Relaxed crystal structures

Fe7RuO12 (R3), relaxed in r2SCAN+U:
{"group": "R3", "cell": {"a": 5.055, "c": 27.687}, "sites": [["Ru", "3a", 0, 0, 0.1724], ["Fe", "3a", 0, 0, 0.072], ["Fe", "3a", 0, 0, 0.322], ["Fe", "3a", 0, 0, 0.4264], ["Fe", "3a", 0, 0, 0.5727], ["Fe", "3a", 0, 0, 0.6775], ["Fe", "3a", 0, 0, 0.8254], ["Fe", "3a", 0, 0, 0.9287], ["O", "9b", 0.6894, -0.0001, 0.1249], ["O", "9b", 0.3055, -0.0004, 0.375], ["O", "9b", 0.6945, -0.0003, 0.6255], ["O", "9b", 0.3066, 0.0008, 0.8757]]}

Fe7IrO12 (R3), relaxed in r2SCAN+U:
{"group": "R3", "cell": {"a": 5.067, "c": 27.699}, "sites": [["Ir", "3a", 0, 0, 0.172], ["Fe", "3a", 0, 0, 0.0713], ["Fe", "3a", 0, 0, 0.3218], ["Fe", "3a", 0, 0, 0.4262], ["Fe", "3a", 0, 0, 0.5727], ["Fe", "3a", 0, 0, 0.6773], ["Fe", "3a", 0, 0, 0.8258], ["Fe", "3a", 0, 0, 0.9289], ["O", "9b", 0.6884, 0.0007, 0.1248], ["O", "9b", 0.3054, -0.0007, 0.375], ["O", "9b", 0.6945, 0, 0.6256], ["O", "9b", 0.3057, 0.0026, 0.8758]]}

Fe7RuO12 (P1), relaxed in r2SCAN+U:
{"group": "P1", "cell": {"a": 5.056, "b": 7.434, "c": 5.476, "alpha": 83.98, "beta": 89.36, "gamma": 89.65}, "sites": [["Ru", "1a", 0.0035, 0.3488, 0.6833], ["Fe", "1a", -0.0064, 0.1417, 0.2803], ["Fe", "1a", -0.0003, 0.6437, 0.293], ["Fe", "1a", 0.0015, 0.8544, 0.7106], ["Fe", "1a", 0.5005, 0.8531, 0.2102], ["Fe", "1a", 0.5045, 0.646, 0.7904], ["Fe", "1a", 0.4891, 0.1461, 0.7944], ["Fe", "1a", 0.4967, 0.3564, 0.2029], ["O", "1a", 0.306, 0.2483, 0.4955], ["O", "1a", 0.8431, 0.4036, 0.3358], ["O", "1a", 0.8453, 0.0982, 0.6547], ["O", "1a", 0.6971, 0.7512, 0.5], ["O", "1a", 0.158, 0.5969, 0.6527], ["O", "1a", 0.1534, 0.903, 0.3473], ["O", "1a", 0.8057, 0.7503, -0.0003], ["O", "1a", 0.3448, 0.903, 0.8457], ["O", "1a", 0.3477, 0.598, 0.1525], ["O", "1a", 0.1977, 0.2497, 0.0019], ["O", "1a", 0.6498, 0.0952, 0.1524], ["O", "1a", 0.6523, 0.4023, 0.8414]]}

SrFe5OsO11 (P63mc), relaxed in r2SCAN+U:
{"group": "P6_3mc", "cell": {"a": 5.865, "c": 13.464}, "sites": [["Sr", "2b", "1/3", "2/3", 0.2601], ["Os", "2a", 0, 0, 0.1478], ["Fe", "2a", 0, 0, 0.3609], ["Fe", "6c", 0.5002, 0.4998, 0.994], ["Fe", "2b", "1/3", "2/3", 0.7247], ["O", "6c", 0.1674, 0.8326, 0.0823], ["O", "6c", 0.1738, 0.8262, 0.4142], ["O", "6c", 0.8499, 0.1501, 0.2445], ["O", "2b", "1/3", "2/3", 0.5795], ["O", "2b", "1/3", "2/3", 0.9201]]}

SrFe5OsO11 (P-3m1), relaxed in r2SCAN+U:
{"group": "P-3m1", "cell": {"a": 5.869, "c": 13.367}, "sites": [["Sr", "2d", "1/3", "2/3", 0.262], ["Os", "2c", 0, 0, 0.1521], ["Fe", "2c", 0, 0, 0.3676], ["Fe", "3e", 0.5, 0, 0], ["Fe", "3f", 0.5, 0, 0.5], ["Fe", "2d", "1/3", "2/3", 0.735], ["O", "6i", 0.1671, 0.8329, 0.0847], ["O", "6i", 0.175, 0.825, 0.4174], ["O", "6i", 0.8505, 0.1495, 0.2473], ["O", "2d", "1/3", "2/3", 0.9242], ["O", "2d", "1/3", "2/3", 0.5885]]}

Fe2IrO6 (P-31m), relaxed in r2SCAN+U:
{"group": "P-31m", "cell": {"a": 4.95, "c": 4.294}, "sites": [["Ir", "1a", 0, 0, 0], ["Fe", "2d", "1/3", "2/3", 0.5], ["O", "6k", 0.3239, 0, 0.2503]]}

Fe3OsO7 (P-1), relaxed in r2SCAN+U:
{"group": "P-1", "cell": {"a": 5.611, "b": 7.137, "c": 6.849, "alpha": 64.73, "beta": 103.73, "gamma": 108.81}, "sites": [["Os", "2i", 0.2264, 0.0821, 0.1421], ["Fe", "2i", 0.2165, 0.5835, 0.1301], ["Fe", "2i", 0.7028, 0.2573, 0.4017], ["Fe", "2i", 0.685, 0.7402, 0.3964], ["O", "2i", 0.0994, 0.8558, 0.0197], ["O", "2i", 0.5866, 0.7415, 0.1023], ["O", "2i", 0.8632, 0.4215, 0.1582], ["O", "2i", 0.3301, 0.2974, 0.2712], ["O", "2i", 0.5253, 0.9865, 0.3204], ["O", "2i", 0.0372, 0.8776, 0.39], ["O", "2i", 0.2945, 0.5655, 0.4426]]}

SrFe5OsO11 (Pnma), relaxed in r2SCAN+U:
{"group": "Pnma", "cell": {"a": 13.175, "b": 5.887, "c": 10.201}, "sites": [["Sr", "4c", 0.2487, 0.25, 0.5833], ["Os", "4c", 0.1505, 0.25, 0.2492], ["Fe", "4c", 0.3657, 0.25, 0.2517], ["Fe", "4c", 0.2529, 0.25, 0.9164], ["Fe", "4c", 0.0054, 0.25, 0.7462], ["Fe", "4a", 0, 0, 0], ["Fe", "4b", 0, 0, 0.5], ["O", "4c", 0.0843, 0.25, 0.4168], ["O", "8d", 0.0831, 0.5021, 0.168], ["O", "4c", 0.4159, 0.25, 0.4283], ["O", "8d", 0.4151, 0.5118, 0.1599], ["O", "4c", 0.2471, 0.25, 0.1005], ["O", "8d", 0.2481, 0.0266, 0.3239], ["O", "4c", 0.085, 0.25, 0.915], ["O", "4c", 0.4147, 0.25, 0.9172]]}
